Relaxed structures: In3Y on amorphous SiO2

The learned potential PET-MAD made the oxide and the electrode by melting and quenching. DFT then relaxed the atoms toward forces of 0.1 eV/Å.

A periodic stack of oxide and electrode (In33O68Si34Y11), relaxed in r2SCAN:
146
Lattice="10.5 0 0 0 10.5 0 0 0 25.9251" pbc="T T T"
Si 4.802 1.236 0.044
Si 1.655 7.476 0.123
O 5.94 7.837 0.182
O 3.373 1.904 0.341
O 1.185 5.925 0.269
Si 4.473 8.592 0.344
O 8.428 8.964 0.323
O 7.707 3.345 0.584
Si 2.183 2.723 1.063
Si 7.324 8.05 1.053
O 5.862 1.55 1.215
O 1.255 8.442 1.365
O 8.128 6.722 1.6
Si 7.221 2.248 1.757
O 1.179 1.763 1.878
O 4.128 8.731 1.907
O 8.316 1.083 2.107
O 2.823 3.798 2.105
O 6.792 8.8 2.369
Si 0.999 9.014 2.89
O 9.915 9.498 2.895
Si 5.293 8.905 2.98
Si 8.431 6.339 3.144
O 6.843 2.915 3.199
Si 8.99 0.279 3.385
O 1.773 10.355 3.438
Si 1.143 1.379 3.456
O 9.642 5.275 3.582
Si 2.951 3.773 3.734
O 5.267 10.347 3.673
O 7.066 5.813 3.843
O 1.597 7.8 3.808
O 10.117 1.295 4.011
O 5.065 7.681 3.975
O 1.952 2.563 4.238
O 4.435 3.334 4.171
O 9.04 7.438 4.247
O 2.646 5.281 4.282
O 7.827 10.389 4.478
Si 5.944 2.931 4.572
Si 2.16 6.718 4.896
Si 6.255 -0.001 4.968
Si 9.778 6.161 5.017
O 6.006 1.532 5.41
Si 7.031 5.536 5.459
O 6.505 4.029 5.624
Si 4.994 7.768 5.583
O 0.735 6.339 5.675
O 3.382 7.379 5.809
O 5.675 9.259 5.929
O 8.598 5.612 6.052
O 5.997 6.602 6.141
In 8.876 0.979 8.599
Y 9.188 4.507 9.023
In 1.756 5.539 9.083
In 6.639 6.491 9.054
In 6.617 9.573 9.537
In 4.003 8.008 9.741
In 0.916 10.499 9.706
In 2.396 2.627 9.841
In 9.181 7.834 9.809
In 6.466 2.142 9.986
Y 4.455 4.901 10.893
In 9.678 2.252 11.198
Y 4.096 0.343 11.332
Y 1.309 7.97 11.546
In 7.516 4.559 11.563
In 1.033 4.489 11.821
In 6.567 7.537 11.91
Y 8.556 10.053 12.287
In 1.182 0.65 12.718
In 9.428 6.346 12.878
In 6.441 2.254 13.036
In 3.879 7.666 13.017
In 3.428 3.052 13.257
In 5.732 9.999 13.812
Y 9.537 3.245 14.11
Y 5.931 5.256 14.204
Y 1.929 5.771 14.488
In 0.075 8.574 14.522
In 7.578 8.047 14.852
Y 2.897 10.011 15.069
In 8.027 0.643 15.775
In 1.872 2.674 15.767
In 9.366 5.865 15.941
In 4.939 1.714 16.025
In 4.248 7.267 15.993
In 7.164 3.513 16.438
In 0.413 0.402 16.661
In 1.559 7.826 17.128
In 5.904 9.457 17.084
Y 4.26 4.461 17.373
In 6.798 6.461 17.475
In 1.029 4.893 17.606
In 9.631 2.778 17.669
Y 9.15 8.58 17.68
O 2.782 9.723 19.637
O 2.734 2.069 19.872
O 4.038 4.526 19.86
O 7.257 0.449 20.018
O 4.426 7.283 20.029
O 9.294 9.093 20.062
Si 3.95 8.831 20.38
Si 2.358 0.592 20.451
O 5.205 2.287 20.498
O 0.747 0.488 20.595
Si 3.781 3.055 20.642
O 5.026 10.061 20.555
Si 5.918 0.89 20.843
Si 4.342 5.863 20.859
Si 7.964 9.76 20.855
Si 10.293 9.866 21.208
O 6.935 8.692 21.51
O 5.614 5.343 21.791
O 3.049 5.91 21.85
O 3.083 0.602 21.94
O 3.346 8.551 21.875
O 8.971 10.479 21.941
O 3.25 3.391 22.138
O 0.545 8.92 22.269
O 6.496 1.091 22.361
Si 3.489 9.809 22.871
Si 2.965 4.763 23.006
Si 6.315 8.6 23.037
O 5.065 9.648 23.331
O 5.668 7.197 23.424
Si 5.69 5.588 23.453
O 1.543 4.829 23.771
Si 6.828 1.599 23.86
O 7.819 2.876 23.855
O 7.692 8.748 23.853
Si 0.812 9.2 23.857
O 4.263 4.985 23.993
O 2.312 9.843 23.999
O 6.92 5.114 24.433
O 10.062 10.046 24.459
O 5.399 1.87 24.589
O 0.837 7.839 24.692
O 7.63 0.572 24.824
Si 8.51 9.733 24.832
Si 8.028 4.005 25.012
O 9.567 4.607 24.995
Si 0.707 4.72 25.189
O 3.251 7.695 25.689
O 4.604 10.135 25.794
O 1.251 3.369 25.853

A periodic stack of oxide and electrode (In33O68Si34Y11), relaxed in r2SCAN:
146
Lattice="10.5 0 0 0 10.5 0 0 0 27.2011" pbc="T T T"
O 4.154 0.303 0.3
O 3.167 3.741 0.666
O 0.142 7.777 0.949
O 5.823 8.897 1.032
Si 1.085 6.496 1.264
Si 7.144 8.025 1.281
O 0.197 5.15 1.501
O 8.394 9.014 1.515
Si 4.738 9.965 1.532
O 0.111 10.274 1.939
O 2.156 1.532 2.007
Si 9.923 8.811 1.989
Si 2.894 2.997 2.1
O 3.506 9.11 2.132
O 10.324 2.512 2.354
O 5.479 0.505 2.525
O 1.967 6.98 2.55
Si 0.681 1.132 2.608
O 6.901 7.075 2.573
Si 0.314 4.038 2.683
O 4.272 2.785 2.889
O 1.911 3.927 2.995
Si 3.152 7.9 3.15
O 4.391 6.862 3.32
O 9.925 8.1 3.446
Si 4.943 1.526 3.654
Si 5.864 7.285 3.818
O 10.019 4.699 3.875
O 0.775 0.75 4.196
O 5.787 8.831 4.431
O 3.911 0.692 4.564
O 6.088 2.207 4.568
O 2.846 8.666 4.555
O 8.816 2.107 4.707
Si 9.568 8.05 5.03
O 7.71 4.422 5.059
Si 7.406 2.815 5.197
O 6.417 6.703 5.233
Si 9.27 4.933 5.265
O 8.161 8.731 5.349
Si 3.442 9.911 5.439
O 9.527 6.509 5.599
Si 0.645 0.089 5.668
O 0.129 9.06 5.735
Si 6.654 8.282 5.817
O 2.138 0.015 6.307
Si 9.35 2.333 6.28
O 9.951 3.87 6.343
O 10.306 1.097 6.644
O 4.348 9.57 6.7
O 7.763 2.422 6.791
In 6.444 8.933 8.298
Y 3.419 10.4 8.451
In 3.051 3.159 8.635
In 0.738 1.239 9.61
In 9.231 3.506 9.729
In 2.2 5.779 9.732
In 7.184 6.128 9.813
In 6.118 2.947 9.875
In 4.44 7.556 10.124
In 8.758 8.748 10.196
In 1.154 8.867 10.57
Y 6.322 10.466 10.937
In 10.062 6.249 11.124
In 3.51 1.748 11.253
In 4.321 4.621 11.465
In 9.202 1.252 11.757
Y 1.068 3.594 12.014
In 3.607 9.548 12.079
Y 7.62 4.252 12.399
In 6.488 7.339 12.52
Y 2.463 6.809 13.067
In 1.213 0.483 13.184
Y 9.169 8.846 13.338
In 7.081 1.383 13.672
In 9.892 5.77 14.072
In 4.992 5.172 14.235
Y 3.924 1.862 14.298
In 5.895 9.444 14.527
In 1.851 4.37 15.004
Y 9.87 2.219 15.112
In 2.986 9.247 15.237
In 7.02 3.648 15.55
Y 7.239 6.818 15.838
In 3.701 6.517 16.514
Y 0.572 7.342 16.488
In 8.722 9.616 16.454
In 0.927 0.125 16.75
In 6.719 1.064 16.813
In 4.469 3.718 16.995
In 9.446 4.705 16.982
In 3.81 0.811 17.481
In 5.621 8.817 17.664
Y 1.557 3.079 17.825
In 2.677 8.722 18.506
O 0.823 3.042 20.046
O 3.006 2.024 21.033
O 6.636 5.574 20.981
O 5.5 0.792 21.102
O 9.115 4.178 21.076
Si 1.42 1.959 21.247
O 0.861 0.452 21.305
Si 0.206 4.048 21.269
O 0.645 8.189 21.317
O 5.166 3.451 21.543
Si 4.5 2.005 21.635
O 0.817 5.521 21.578
Si 8.089 5.286 21.705
O 8.978 6.621 21.896
Si 0.079 6.881 22.112
Si 5.863 4.744 22.204
Si 0.775 9.58 22.186
O 0.793 2.98 22.371
Si 5.483 0.14 22.62
O 4.734 9.212 22.747
O 7.32 4.553 22.983
O 4.463 1.358 23.146
O 4.769 5.43 23.146
O 2.109 9.469 23.1
O 9.896 9.545 23.078
O 6.871 0.181 23.439
O 0.256 7.22 23.715
Si 3.487 8.955 23.782
O 3.423 7.389 24.168
Si 9.82 8.443 24.315
O 0.552 1.389 24.474
Si 4.472 6.206 24.545
O 8.426 7.697 24.655
O 5.878 6.86 25.028
Si 6.99 0.283 25.073
O 3.811 9.784 25.118
O 8.476 0.842 25.446
O 10.279 9.422 25.546
Si 10.085 0.561 25.558
O 5.711 1.143 25.601
O 3.817 5.163 25.607
Si 7.107 7.732 25.612
O 2.993 1.686 25.675
Si 1.435 2.107 25.704
O 6.752 9.307 25.675
Si 4.184 0.628 25.941
O 1.516 3.73 25.859
Si 2.632 4.675 26.632
O 0.407 1.331 26.783
O 7.409 7.192 27.108
O 2.017 6.073 27.195

A periodic stack of oxide and electrode (In33O68Si34Y11), relaxed in r2SCAN:
146
Lattice="10.5 0 0 0 10.5 0 0 0 27.0858" pbc="T T T"
Si 2.947 5.005 0.168
O 0.596 1.794 0.301
Si 1.589 9.258 0.256
O 1.395 5.212 0.622
Si 0.289 6.402 0.557
O 1.044 7.81 0.645
O 3.754 4.135 1.296
O 6.274 7.846 1.326
Si 3.768 2.499 1.44
O 1.528 10.211 1.56
Si 1.08 1.262 1.771
O 9.713 6.408 1.752
O 4.997 1.798 2.206
O 2.389 2.103 2.206
O 6.834 10.298 2.372
Si 6.708 8.674 2.652
O 10.39 1.401 2.867
Si 6.098 1.056 3.131
Si 9.319 6.921 3.232
O 8.161 8.086 3.164
O 5.417 8.465 3.649
O 7.018 2.282 3.679
O 8.692 5.633 3.973
O 0.215 7.266 4.05
O 3.063 10.088 4.251
Si 10.245 1.878 4.425
O 10.318 3.506 4.441
O 5.503 0.345 4.47
Si 4.576 9.502 4.598
O 4.496 4.127 4.786
O 2.226 5.52 4.989
Si 9.384 4.68 5.077
O 1.008 1.21 5.159
O 8.838 1.503 5.215
Si 7.502 2.499 5.226
Si 1.01 6.583 5.332
Si 2.438 0.541 5.455
O 3.542 1.704 5.688
O 8.112 3.919 5.737
Si 3.605 5.128 5.765
Si 4.568 2.9 5.908
O 10.336 5.63 6.01
O 4.34 8.82 6.04
O 6.115 2.404 6.13
O 1.691 7.725 6.234
O 4.098 6.318 6.693
O 2.288 10.144 6.787
Si 2.932 8.611 6.936
O 3.763 3.888 7.002
Y 4.166 5.527 8.712
In 7.396 6.03 8.944
In 7.255 1.365 9.148
In 10.243 1.01 9.643
In 3.07 8.407 9.594
In 0.962 6.033 9.872
In 4.817 2.802 9.98
In 0.091 8.804 10.11
Y 9.139 3.787 10.247
In 1.766 3.071 10.349
In 5.902 7.869 10.748
In 5.164 0.123 10.844
In 2.311 0.178 11.281
In 8.075 9.82 11.441
In 6.273 4.869 11.516
Y 8.872 6.907 11.939
In 3.409 6.282 11.961
In 7.229 2.015 12.191
In 0.623 4.712 12.698
Y 10.453 1.328 12.917
Y 3.747 3.144 13.018
In 1.105 8.464 12.978
In 6.103 6.899 13.684
Y 4.269 9.513 13.788
Y 8.127 4.331 14.094
In 6.063 1.761 14.849
Y 8.082 9.366 14.755
Y 2.676 6.346 15.125
In 1.137 3.246 15.211
In 9.927 6.807 15.289
In 5.37 4.659 15.628
In 0.608 10.024 15.609
In 3.226 1.242 15.772
In 8.981 2.08 15.906
In 5.296 7.486 16.438
In 2.944 9.003 16.935
In 5.772 10.286 16.906
In 8.318 4.859 17.14
In 3.29 3.699 17.269
In 0.693 5.086 17.439
In 7.843 7.667 17.649
In 8.748 10.476 17.71
Y 6.333 2.578 18.123
Y 0.325 8.052 18.348
Si 9.592 0.602 20.04
O 10.361 2.069 20.186
O 6.544 2.2 20.151
O 0.204 9.865 20.468
O 0.526 7.276 20.702
O 0.99 4.477 20.931
O 8.41 0.611 21.176
O 5.841 10.356 21.221
Si 6.863 1.153 21.307
Si 0.239 3.063 21.39
Si 1.002 5.946 21.633
Si 0.266 8.694 21.597
O 2.455 6.386 22.211
O 4.144 8.454 22.236
O 9.457 3.565 22.295
O 9.325 8.613 22.261
O 1.178 2.211 22.42
Si 5.4 9.448 22.489
O 1.516 8.768 22.625
O 6.684 1.739 22.835
O 10.406 5.928 22.833
Si 2.828 7.816 22.93
O 6.706 8.56 22.887
Si 8.225 8.656 23.433
Si 9.83 4.567 23.533
O 4.959 10.478 23.677
Si 1.065 2.379 24.031
Si 5.787 1.32 24.118
O 0.604 3.915 24.309
O 8.415 10.013 24.282
O 8.508 7.417 24.386
O 3.062 7.603 24.517
O 4.884 2.568 24.604
O 8.618 4.871 24.55
O 10.442 1.462 24.727
O 2.431 1.946 24.727
Si 8.593 6.234 25.45
O 6.582 0.904 25.467
Si 3.596 2.664 25.569
Si 7.818 10.423 25.737
O 3.134 4.184 25.862
O 5.312 7.977 25.873
Si 3.724 7.763 25.998
Si 10.423 0.875 26.227
O 9.989 6.284 26.248
O 0.657 9.929 26.201
O 7.343 6.399 26.462
O 8.878 0.728 26.629
O 7.535 9.069 26.552
O 3.079 9.047 26.744
Si 6.595 7.799 26.837
O 3.547 6.466 26.947
O 3.795 1.921 26.997

A periodic stack of oxide and electrode (In33O68Si34Y11), relaxed in r2SCAN:
146
Lattice="10.5 0 0 0 10.5 0 0 0 25.8299" pbc="T T T"
Si 8.1 3.777 0.131
O 4.177 8.555 0.074
O 6.809 4.742 0.235
O 0.774 2.513 0.49
O 9.432 4.472 0.715
Si 5.32 5.189 0.697
O 3.278 1.939 1.022
O 7.88 2.44 1.016
O 9.622 9.307 0.981
O 1.436 4.981 1.156
Si 0.296 3.839 1.299
O 5.246 6.597 1.516
Si 4.151 7.799 1.525
O 4.696 4.052 1.65
O 2.675 7.214 1.779
O 5.652 1.605 2.001
O 0.044 7.054 2.025
Si 4.332 2.541 2.083
Si 1.458 6.259 2.158
Si 7.156 2.04 2.404
Si 9.961 8.522 2.356
O 4.417 8.882 2.676
O 0.117 3.551 2.89
O 8.052 0.901 3.163
O 8.58 8.579 3.202
O 0.618 9.196 3.271
O 6.988 3.287 3.453
O 3.702 2.578 3.569
O 7.885 6.062 3.563
O 1.58 5.629 3.653
O 1.667 0.963 3.798
Si 7.697 7.604 4.128
Si 0.715 4.353 4.19
Si 4.939 9.135 4.178
O 5.38 0.19 4.313
O 6.213 8.141 4.367
Si 0.882 10.228 4.471
Si 2.579 2.048 4.607
Si 8.529 0.861 4.727
O 1.643 3.322 5.022
Si 8.531 5.633 5.036
O 9.939 0.199 5.067
Si 7.208 3.217 5.072
O 9.982 4.949 5.054
O 8.604 2.395 5.232
O 3.829 8.995 5.34
O 8.449 7.19 5.557
O 7.474 0.111 5.698
Si 5.952 0.707 5.747
O 6.004 2.349 5.734
O 7.435 4.658 5.735
O 3.134 1.251 5.901
O 1.539 9.798 5.895
Si 3.237 10.099 6.483
O 5.054 0.177 6.966
Y 0.177 0.158 7.741
In 9.279 8.075 8.431
In 3.038 4.202 8.525
In 0.179 3.4 8.65
In 1.482 6.59 8.626
Y 4.796 1.697 8.693
In 7.965 2.071 8.742
In 6.805 6.852 9.058
In 2.793 9.315 9.153
In 5.883 9.342 10.032
In 9.336 5.685 10.239
In 1.679 1.363 10.281
In 6.598 4.341 10.526
In 8.863 10.259 10.525
Y 4.061 6.484 10.63
Y 0.661 8.252 11.297
In 6.521 1.443 11.393
In 1.39 4.98 11.436
In 3.905 3.196 11.498
Y 9.468 2.792 11.682
Y 3.769 10.434 12.164
In 5.939 7.884 12.697
In 0.599 0.421 12.86
Y 8.491 6.074 13.225
In 2.794 7.585 13.563
In 4.94 5.215 13.738
Y 7.811 10.171 13.732
In 7.362 3.013 13.947
Y 1.896 3.246 14.089
In 10.354 8.302 14.523
In 4.675 2.01 14.649
In 4.778 9.451 14.932
In 9.933 1.499 15.321
In 2.071 0.057 15.459
In 9.507 4.182 15.592
In 1.259 5.97 15.619
In 6.897 7.59 15.643
In 3.98 6.753 16.307
Y 6.363 4.504 16.482
In 6.449 0.664 16.753
In 9.024 9.747 16.832
In 9.137 6.574 17.177
Y 1.199 8.423 17.763
In 3.964 9.839 17.793
O 5.746 4.001 18.753
O 3.351 2.217 19.645
O 8.28 3.15 19.755
O 0.6 3.25 19.849
Si 4.478 3.442 19.775
Si 6.867 3.917 20.055
O 3.224 4.497 20.072
O 0.657 8.975 20.24
O 9.9 0.986 20.282
Si 2.175 3.214 20.326
Si 9.688 2.603 20.43
O 7.13 5.397 20.661
O 9.258 6.917 20.668
O 5.66 3.184 20.918
Si 0.074 10.318 21.147
Si 10.308 7.956 21.288
Si 8.084 6.288 21.62
O 2.053 2.891 21.913
O 9.441 2.868 22.005
O 9.577 9.284 21.951
O 1.113 0.391 22.251
O 0.716 7.158 22.36
O 7.427 7.548 22.394
O 8.743 5.325 22.724
O 3.003 5.026 22.887
Si 1.996 3.813 23.231
Si 9.403 3.939 23.217
O 4.06 7.309 23.508
O 0.456 4.205 23.586
O 5.695 9.329 23.589
Si 7.058 8.388 23.733
O 1.887 8.947 23.825
Si 1.29 10.438 23.818
Si 1.075 7.551 23.911
Si 3.396 5.98 24.117
O 8.479 3.389 24.421
Si 4.926 8.218 24.519
O 8.131 9.268 24.513
O 2.629 3.244 24.593
O 10.361 10.461 24.565
O 2.248 0.81 24.742
O 1.95 6.464 24.695
O 10.223 7.792 24.749
O 6.332 7.381 24.809
O 4.35 5.344 25.233
Si 9.57 9.211 25.205
Si 2.22 2.123 25.676

A periodic stack of oxide and electrode (In33O68Si34Y11), relaxed in r2SCAN:
146
Lattice="10.5 0 0 0 10.5 0 0 0 26.9294" pbc="T T T"
Si 0.831 6.193 0.187
O 1.454 1.902 0.426
Si 0.54 3.254 0.637
O 7.409 9.838 0.62
O 4.715 8.175 0.689
O 1.101 4.744 0.874
O 0.956 9.834 0.937
O 0.332 7.267 1.292
Si 5.752 5.25 1.46
O 7.017 6.333 1.607
O 4.256 5.851 1.679
O 10.048 3.017 1.897
Si 4.041 7.454 1.97
Si 1.036 8.57 1.964
O 2.559 8.066 2.223
Si 7.484 10.19 2.169
O 6.29 0.816 2.342
O 8.983 0.268 2.458
O 6.33 4.413 2.774
Si 7.474 5.614 3.04
O 9.004 5.093 3.161
O 7.283 8.915 3.161
O 4.88 7.718 3.296
O 0.259 9.05 3.321
Si 9.762 3.667 3.361
Si 9.991 10.451 3.703
Si 5.698 1.052 3.822
O 0.686 1.032 3.993
Si 6.245 8.022 4.097
O 4.308 1.808 4.201
O 8.774 2.746 4.212
O 7.126 6.625 4.241
O 0.638 3.642 4.26
O 5.402 10.037 4.345
O 6.834 1.559 4.789
O 9 0.107 5.007
Si 0.847 2.239 5.099
Si 8.389 1.632 5.34
O 5.761 8.174 5.707
Si 3.776 1.563 5.75
O 2.291 2.189 5.837
Si 5.197 9.688 5.932
O 3.739 10.441 6.126
O 10.16 2.033 6.217
O 4.891 2.186 6.779
O 7.793 1.932 6.899
O 6.173 10.395 7.01
In 8.947 7.884 7.406
Si 6.229 1.479 7.502
Y 9.522 2.052 8.341
In 9.85 5.171 8.419
In 3.965 8.415 8.941
In 6.617 7.266 9.503
In 1.775 6.463 9.646
In 1.773 3.413 9.79
In 8.628 9.799 9.772
In 6.522 1.623 10.08
In 7.37 4.464 10.177
In 3.445 0.599 10.532
In 1.158 9.133 11.041
Y 9.342 6.883 11.326
In 9.833 3.478 11.437
Y 4.373 3.734 11.466
In 3.867 7.121 11.627
Y 6.082 9.374 11.8
In 6.509 6.029 12.54
In 1.663 5.221 12.552
Y 1.297 1.368 12.73
In 9.07 9.686 12.694
Y 7.746 2.04 13.166
In 4.679 1.189 13.45
In 3.177 9.329 13.621
In 9.279 5.127 14
Y 0.668 7.752 14.335
In 3.176 3.428 14.502
Y 4.103 6.452 14.668
Y 7.785 7.853 14.858
In 9.865 0.205 15.203
In 6.446 4.327 15.163
In 0.201 2.998 15.518
In 5.12 9.148 16.127
Y 2.392 0.665 16.28
In 5.483 1.524 16.349
In 1.677 5.399 16.412
In 8.151 2.441 16.748
In 2.471 8.187 17.121
In 6.265 6.471 17.164
In 4.216 3.958 17.252
Y 9.199 5.353 17.315
In 10.131 8.646 17.298
In 7.657 10.112 17.307
In 3.968 6.409 18.791
O 9.037 4.576 19.603
O 0.934 3.066 20.078
O 0.853 5.812 20.058
Si 0.067 4.407 20.341
O 2.116 0.643 21.058
O 2.111 8.297 21.138
Si 8.353 4.823 21.186
Si 1.201 1.995 21.315
O 8.281 6.423 21.335
Si 1.562 6.731 21.277
O 9.236 8.833 21.389
O 10.207 1.274 21.454
O 7.027 4.094 21.729
O 9.792 4.295 21.805
O 2.672 5.649 21.798
Si 1.986 9.744 21.944
Si 9.676 10.303 22.014
Si 9.277 7.402 22.19
O 0.307 6.881 22.275
O 1.951 3.037 22.409
O 4.475 3.825 22.604
O 8.261 0.148 22.679
O 0.552 9.817 22.743
Si 2.93 4.347 22.769
Si 6.045 3.551 22.958
O 6.401 1.972 23.188
O 3.022 9.917 23.168
O 8.79 7.242 23.719
Si 7.668 1.143 23.782
O 8.889 2.151 24.178
O 2.675 5.067 24.234
O 6.372 4.298 24.339
O 2.139 7.844 24.381
Si 2.577 9.417 24.657
Si 2.85 6.5 25.016
O 7.371 0.246 25.091
O 4.42 6.854 25.216
Si 8.948 6.943 25.31
O 1.512 10.407 25.402
O 6.351 8.451 25.567
O 3.905 9.436 25.558
Si 9.158 2.357 25.763
Si 6.997 4.454 25.826
O 7.868 5.815 25.754
O 10.348 6.308 25.829
O 8.847 8.457 25.912
Si 4.849 8.208 26.02
Si 7.545 9.421 26.028
O 10.309 3.419 26.115
O 7.79 3.09 26.275
O 9.751 0.942 26.391
O 2.301 6.502 26.533
Si 0.81 0.499 26.76
O 5.814 4.579 26.925

A periodic stack of oxide and electrode (In33O68Si34Y11), relaxed in r2SCAN:
146
Lattice="10.5 0 0 0 10.5 0 0 0 25.1136" pbc="T T T"
Si 6.727 10.429 0.07
Si 6.606 5.223 0.356
Si 3.869 6.307 0.453
Si 4.001 0.529 0.669
O 9.131 2.992 0.752
O 5.328 10.071 0.816
O 3.038 4.974 0.914
O 5.387 6.087 0.911
O 0.673 5.9 1.035
Si 0.365 7.486 0.97
O 2.693 10.161 1.036
O 9.25 7.588 1.096
O 7.919 10.38 1.143
O 3.38 7.632 1.198
O 7.771 5.28 1.494
O 1.022 3.253 1.568
O 4.022 1.785 1.676
Si 1.62 4.77 1.671
Si 2.67 8.847 1.959
Si 10.06 2.668 2.062
Si 8.437 6.611 2.109
O 1.128 8.341 2.149
O 9.93 1.047 2.364
Si 8.405 0.456 2.577
O 5.622 3.57 2.847
O 7.27 7.487 2.798
O 7.607 1.789 2.978
Si 4.418 2.472 3.069
O 9.556 6.231 3.212
O 1.706 5.048 3.277
O 3.516 9.311 3.3
O 9.677 3.42 3.452
O 8.116 9.821 3.715
O 3.582 6.859 3.836
Si 6.581 2.66 3.86
O 3.167 3.034 3.89
O 5.32 1.588 4.131
Si 7.417 8.404 4.119
Si 4.226 8.29 4.347
Si 2.186 4.115 4.529
O 5.82 8.512 4.597
Si 9.759 6.575 4.767
Si 2.432 6.756 5.044
O 0.814 7.075 5.024
O 7.17 3.486 5.067
Si 9.87 3.456 5.1
O 8.52 7.63 5.107
O 1 3.335 5.26
O 9.508 5.127 5.53
O 2.685 5.251 5.599
O 3.209 8.123 5.731
Y 7.631 4.5 6.881
In 4.155 1.254 6.973
In 9.51 1.647 7.143
Y 3.341 8.953 7.891
In 5.875 6.959 8.014
In 6.434 10.123 8.218
In 5.024 3.578 8.363
In 3.21 5.79 8.918
In 1.889 1.046 9.171
In 8.609 6.446 9.209
In 7.455 2.318 9.322
In 0.864 7.275 9.324
Y 9.612 10.111 9.335
Y 10.362 4.016 9.933
In 3.021 3.306 10.465
In 7.237 8.518 10.567
In 4.518 7.798 10.718
Y 4.933 0.663 10.863
Y 6.3 5.038 10.979
In 2.069 9.253 11.158
In 8.306 2.676 12.107
Y 9.739 7.37 12.052
Y 2.607 5.886 12.197
Y 1.021 1.471 12.36
In 8.751 10.27 12.616
In 3.824 2.98 13.267
In 0.106 4.396 13.343
Y 6.12 8.244 13.485
In 7.859 5.32 13.737
In 6.287 1.049 13.81
In 1.548 8.162 14.088
In 3.484 10.479 14.081
In 5.002 5.359 14.297
In 0.21 10.385 15.071
In 9.4 7.404 15.238
Y 8.863 2.367 15.256
In 2.171 5.519 15.431
In 1.667 2.505 15.461
In 7.772 9.884 15.704
In 3.851 7.987 15.829
In 4.83 2.392 16.121
In 6.861 4.461 16.574
In 9.924 4.976 16.643
In 6.568 7.25 16.639
O 7.542 10.103 19.355
O 9.396 1.504 19.538
O 1.739 1.861 19.688
O 6.788 7.282 19.874
O 6.94 2.282 19.992
O 4.395 2.63 20.029
Si 7.949 1.024 20.144
Si 0.229 1.949 20.346
O 1.354 5.738 20.259
Si 7.139 8.809 20.305
O 5.939 4.753 20.496
Si 3.013 2.146 20.706
Si 5.773 3.144 20.729
O 0.021 3.481 20.902
Si 6.571 6.136 21.078
Si 1.26 4.447 21.316
O 6.099 9.511 21.387
Si 1.635 6.743 21.549
O 3.175 7.174 21.482
O 8.319 8.697 21.466
O 0.308 0.905 21.552
O 3.364 0.852 21.623
O 2.51 3.441 21.565
O 7.977 0.732 21.775
O 7.984 5.689 21.766
O 0.788 8.058 21.957
O 5.622 6.904 22.156
O 5.704 2.851 22.347
Si 7.446 9.789 22.351
O 1.29 5.493 22.589
Si 4.204 7.496 22.686
Si 3.285 0.056 23.031
O 3.988 9.085 23.042
Si 0.307 0.621 23.116
Si 8.577 5.843 23.28
Si 10.448 8.324 23.331
O 8.052 2.905 23.387
O 9.291 7.25 23.413
O 9.828 9.845 23.41
O 1.733 10.475 23.462
Si 6.501 2.748 23.758
O 9.62 4.702 23.833
O 10.473 2.011 23.879
O 7.117 9.515 23.896
O 3.807 6.602 23.98
O 3.907 0.97 24.225
O 7.272 5.955 24.207
Si 9.374 3.152 24.266
O 6.458 1.371 24.559
O 0.852 8.083 24.662
O 6.051 3.822 24.884
